Relaxed crystal structures

Nd3AlSe6 (Cmc21), relaxed in r2SCAN+rVV10:
{"group": "Cmc2_1", "cell": {"a": 11.453, "b": 14.118, "c": 6.87}, "sites": [["Nd", "4a", 0, 0.0991, 0], ["Nd", "8b", 0.1827, 0.4011, 0.099], ["Al", "4a", 0, 0.2992, 0.6369], ["Se", "4a", 0, 0.2804, 0.2925], ["Se", "4a", 0, 0.4579, 0.7738], ["Se", "8b", 0.1624, 0.0324, 0.2988], ["Se", "8b", 0.1649, 0.2361, 0.8046]]}
